Relaxed crystal structures

BaCaO2 (I41/amd), relaxed in r2SCAN:
{"group": "I4_1/amd", "origin": 2, "cell": {"a": 5.229, "c": 10.308}, "sites": [["Ba", "4a", 0, 0.75, 0.125], ["Ca", "4b", 0, 0.25, 0.375], ["O", "8e", 0, 0.25, 0.1479]]}
